Relaxed structures: Fm-3m K2SiF6(110) on Fd-3m Ge(110)

1 cell of K2SiF6(110) on 2 of Ge(110), with [1-10] along [001]; the film is strained by +1.2% and +1.2% in the plane and −0.7% along its normal. The learned potential PET-MAD placed the film on the substrate, for up to three pairs of terminations. DFT then relaxed up to 6 Å on each side of the interface, with the rest of the substrate held and the rest of the film rigid, and the same atoms of each slab alone.

The interface (42 F, 44 Ge, 4 H, 14 K and 7 Si atoms), relaxed in r2SCAN+rVV10:
111
Lattice="0 5.658 0 -8.0016 0 0 0 0 56" pbc="T T F"
H -7.991 1.942 6.796
H -3.99 1.942 6.796
H -6 5.136 6.792
H -1.999 5.136 6.792
Ge -7.998 2.852 8.038
Ge -3.997 2.852 8.038
Ge -5.997 4.229 8.038
Ge -1.997 4.229 8.038
Ge -5.998 0.001 10.009
Ge -1.997 0.001 10.009
Ge -7.998 1.418 10.009
Ge -3.997 1.418 10.009
Ge -8 2.829 12.012
Ge -3.999 2.829 12.012
Ge -5.999 4.246 12.011
Ge -1.998 4.246 12.011
Ge -6.001 0 14.012
Ge -2 0 14.012
Ge -4.001 1.415 14.012
Ge 0 1.415 14.012
Ge -4.001 2.829 16.013
Ge 0 2.829 16.013
Ge -6.001 4.244 16.013
Ge -2 4.244 16.013
Ge -6.001 0 18.013
Ge -2 0 18.013
Ge -4.001 1.415 18.013
Ge 0 1.415 18.013
Ge -4.001 2.829 20.013
Ge 0 2.829 20.013
Ge -6.001 4.244 20.013
Ge -2 4.244 20.013
Ge -6.001 0 22.014
Ge -2 0 22.014
Ge -4.001 1.415 22.014
Ge 0 1.415 22.014
Ge -4 2.84 24.015
Ge -0.015 2.814 24.023
Ge -6.016 4.248 24.033
Ge -1.993 4.256 24.022
Ge -6.06 0.069 26.041
Ge -3.949 1.372 26.019
Ge -0.046 1.519 26.107
Ge -1.978 5.563 26.098
Ge -3.818 3.205 27.641
Ge -6.163 3.891 27.679
Ge -0.157 2.6 28.375
Ge -1.872 4.514 28.397
F -5.29 4.75 30.076
F -5.164 2.308 30.161
K -3.274 0.726 31.247
K -7.16 0.734 31.258
F -6.91 3.513 31.333
Si -5.221 3.559 31.297
F -3.533 3.623 31.312
F -5.184 2.395 32.538
F -5.246 4.803 32.464
F -1.232 1.943 32.801
F -1.217 5.209 32.81
F -2.919 0.742 34.014
F -7.533 0.76 34.015
Si -1.225 0.752 34.011
K -7.236 3.58 34.047
K -3.211 3.585 34.047
F -1.232 1.956 35.204
F -1.22 5.214 35.212
F -5.231 2.388 35.625
F -5.219 4.782 35.627
K -7.212 0.753 36.829
K -3.241 0.757 36.831
F -6.92 3.568 36.828
Si -5.225 3.584 36.829
F -3.531 3.601 36.829
F -5.232 2.386 38.031
F -5.218 4.779 38.035
F -1.218 1.953 38.404
F -1.23 5.217 38.401
F -2.919 0.739 39.605
F -7.531 0.772 39.606
Si -1.224 0.755 39.606
K -7.242 3.586 39.608
K -3.211 3.582 39.605
F -1.217 1.95 40.811
F -1.232 5.215 40.807
F -5.231 2.388 41.178
F -5.219 4.782 41.181
K -7.212 0.753 42.382
K -3.241 0.757 42.384
F -6.92 3.568 42.382
Si -5.225 3.584 42.382
F -3.531 3.601 42.382
F -5.232 2.386 43.584
F -5.218 4.779 43.588
F -1.229 1.958 44.049
F -1.225 5.214 44.044
F -7.534 0.758 45.233
F -2.921 0.751 45.233
Si -1.226 0.754 45.237
K -7.221 3.583 45.194
K -3.238 3.583 45.196
F -1.225 5.221 46.446
F -1.228 1.94 46.452
F -5.229 2.392 46.764
F -5.231 4.776 46.765
K -7.09 0.755 47.941
K -3.374 0.754 47.946
F -6.93 3.583 47.952
Si -5.232 3.584 48.006
F -3.534 3.585 47.957
F -5.234 2.356 49.144
F -5.234 4.809 49.145

The strained slab of Fm-3m K2SiF6(110) alone (42 F, 14 K and 7 Si atoms), relaxed in r2SCAN+rVV10:
63
Lattice="0 5.658 0 -8.0016 0 0 0 0 33.6" pbc="T T F"
F -5.238 2.372 7.286
F -5.239 4.828 7.286
Si -5.237 3.6 8.421
K -7.093 0.772 8.473
K -3.382 0.771 8.473
F -6.935 3.6 8.478
F -3.54 3.601 8.476
F -5.236 2.405 9.665
F -5.237 4.796 9.665
F -1.236 1.963 9.971
F -1.234 5.237 9.972
F -7.54 0.773 11.186
F -2.93 0.77 11.186
Si -1.234 0.771 11.181
K -7.231 3.6 11.212
K -3.239 3.6 11.21
F -1.235 1.972 12.376
F -1.232 5.229 12.376
F -5.237 2.404 12.819
F -5.225 4.798 12.821
K -7.218 0.768 14.022
K -3.247 0.773 14.025
F -6.926 3.584 14.022
Si -5.231 3.6 14.023
F -3.537 3.616 14.023
F -5.239 2.401 15.224
F -5.224 4.795 15.228
F -1.224 1.969 15.597
F -1.236 5.233 15.595
F -7.538 0.787 16.799
F -2.925 0.755 16.799
Si -1.231 0.771 16.799
K -7.248 3.602 16.801
K -3.218 3.598 16.799
F -1.223 1.966 18.005
F -1.238 5.231 18.001
F -5.237 2.404 18.372
F -5.225 4.798 18.374
K -7.218 0.768 19.575
K -3.247 0.773 19.578
F -6.926 3.584 19.575
Si -5.231 3.6 19.576
F -3.537 3.616 19.576
F -5.239 2.401 20.777
F -5.224 4.795 20.781
F -1.235 1.974 21.242
F -1.231 5.23 21.237
F -7.54 0.773 22.426
F -2.927 0.767 22.427
Si -1.232 0.77 22.43
K -7.227 3.598 22.388
K -3.244 3.599 22.389
F -1.234 1.956 23.645
F -1.231 5.237 23.639
F -5.235 2.408 23.957
F -5.237 4.792 23.959
K -7.096 0.771 25.135
K -3.381 0.769 25.14
F -6.936 3.599 25.145
Si -5.238 3.599 25.199
F -3.54 3.601 25.15
F -5.24 2.372 26.337
F -5.24 4.825 26.339
